Relaxed surfaces of BaMg2Bi2 (P-3m1)

Miller indices refer to the conventional cell with roughly a = 4.9 Å, c = 8.3 Å. A slab's termination, or an adsorbate's site, needn't be the most stable one. Unless it was free, the lattice is the bulk crystal's, which may come from another functional.

A (01-11) slab (4 Ba, 8 Bi and 8 Mg atoms), relaxed in r2SCAN:
20
Lattice="4.8856 0 0 -2.4428 9.3153 0 0 0 29.2837" pbc="T T F"
Mg 2.443 5.263 8.447
Bi 0 6.725 8.676
Ba 2.443 9.313 9.011
Bi 2.443 2.551 9.193
Mg 0 3.974 10.146
Mg 0 7.133 11.641
Bi 2.443 8.618 12.476
Ba 2.443 1.93 12.747
Bi 0 4.532 13.053
Mg 2.443 5.999 13.86
Mg 2.443 9.081 15.423
Bi 2.443 1.233 16.231
Ba 0 3.835 16.537
Bi 2.443 6.463 16.807
Mg 0 7.947 17.643
Mg 2.443 1.791 19.137
Bi 0 3.214 20.091
Ba 2.443 5.768 20.273
Bi 0 8.355 20.608
Mg 0 0.502 20.837

A (01-12) slab (10 Ba, 20 Bi and 20 Mg atoms), relaxed in r2SCAN:
50
Lattice="9.7711 0 0 0 11.8524 0 0 0 30.6127" pbc="T T F"
Ba -0.001 11.465 8.084
Bi 2.44 9.25 8.428
Bi 7.33 9.253 8.425
Mg 9.769 7.742 8.684
Mg 4.886 7.886 8.706
Bi 4.887 5.51 10.239
Bi 9.769 5.407 10.267
Mg 2.42 7.128 10.679
Mg 7.35 7.131 10.676
Ba 2.498 3.024 10.964
Ba 7.274 3.026 10.988
Mg 2.498 10.621 11.063
Mg 7.274 10.62 11.061
Bi 0 0.485 11.378
Bi 4.886 0.463 11.376
Bi 2.439 8.617 13.255
Bi 7.332 8.615 13.251
Mg 9.769 10.244 13.529
Mg 4.888 10.287 13.529
Ba 0 6.055 13.821
Ba 4.885 6.076 13.816
Mg 4.875 1.791 14.051
Mg 0.01 1.856 14.084
Bi 2.452 3.496 14.409
Bi 7.32 3.478 14.449
Bi 0.009 11.625 16.164
Bi 4.877 11.608 16.203
Mg 7.319 1.395 16.529
Mg 2.453 1.46 16.562
Ba 2.444 9.027 16.797
Ba 7.328 9.049 16.791
Mg 2.441 4.816 17.083
Mg 7.33 4.86 17.084
Bi 4.889 6.487 17.358
Bi 9.768 6.488 17.361
Bi 2.442 2.788 19.237
Bi 7.329 2.767 19.234
Mg 4.831 4.483 19.549
Ba 0.055 0.226 19.624
Ba 4.83 0.227 19.649
Mg 0.054 4.484 19.551
Mg 4.908 7.975 19.933
Mg 9.749 7.973 19.937
Bi 7.33 9.697 20.346
Bi 2.441 9.594 20.374
Mg 2.443 7.218 21.907
Mg 7.33 7.361 21.929
Bi 4.889 5.853 22.185
Bi 9.77 5.85 22.188
Ba 7.329 3.638 22.529

A (11-20) slab (6 Ba, 12 Bi and 12 Mg atoms), relaxed in r2SCAN:
30
Lattice="8.299 0 0 0 8.4621 0 0 0 28.0139" pbc="T T F"
Bi 6.046 2.759 7.787
Bi 2.253 5.703 7.787
Ba 0 0 7.965
Mg 3.234 3.042 8.267
Mg 5.065 5.42 8.267
Ba 0 4.231 10.228
Bi 2.164 1.36 10.348
Mg 5.199 1.458 10.295
Mg 3.1 7.004 10.295
Bi 6.135 7.102 10.348
Ba 0 0 12.841
Mg 3.137 2.824 12.793
Bi 6.09 2.822 12.785
Bi 2.209 5.64 12.785
Mg 5.162 5.638 12.793
Bi 2.209 1.409 15.229
Mg 5.162 1.407 15.221
Ba 0 4.231 15.173
Mg 3.137 7.055 15.221
Bi 6.09 7.053 15.229
Mg 3.1 2.773 17.719
Bi 6.135 2.871 17.666
Bi 2.164 5.592 17.666
Mg 5.199 5.689 17.719
Ba 0 0 17.786
Mg 5.065 1.189 19.747
Mg 3.234 7.273 19.747
Ba 0 4.231 20.049
Bi 2.253 1.472 20.227
Bi 6.046 6.99 20.227

A (11-22) slab (6 Ba, 12 Bi and 12 Mg atoms), relaxed in r2SCAN:
30
Lattice="8.4621 0 0 0 9.6303 0 0 0 28.3009" pbc="T T F"
Bi 2.836 1.949 7.835
Mg 5.486 2.621 8.683
Ba 4.352 8.615 8.956
Mg 3.058 4.097 9.67
Bi 5.68 5.328 9.768
Bi 7.153 0.667 9.992
Mg 1.489 1.456 10.379
Ba 8.412 7.201 11.079
Mg 7.025 3.251 11.487
Bi 1.359 4.06 12.002
Bi 2.833 9.043 12.116
Mg 5.68 0.241 12.561
Ba 4.244 5.915 13.054
Mg 2.797 1.989 13.588
Bi 5.625 2.772 14.08
Bi 7.068 7.814 14.221
Mg 1.434 8.597 14.713
Ba 8.449 4.671 15.247
Mg 7.013 0.714 15.74
Bi 1.398 1.543 16.185
Bi 2.872 6.526 16.299
Mg 5.668 7.335 16.814
Ba 4.281 3.384 17.221
Mg 2.742 9.13 17.922
Bi 5.54 0.288 18.309
Bi 7.013 5.258 18.533
Mg 1.173 6.489 18.631
Ba 8.341 1.971 19.345
Mg 7.208 7.965 19.618
Bi 1.395 8.637 20.466
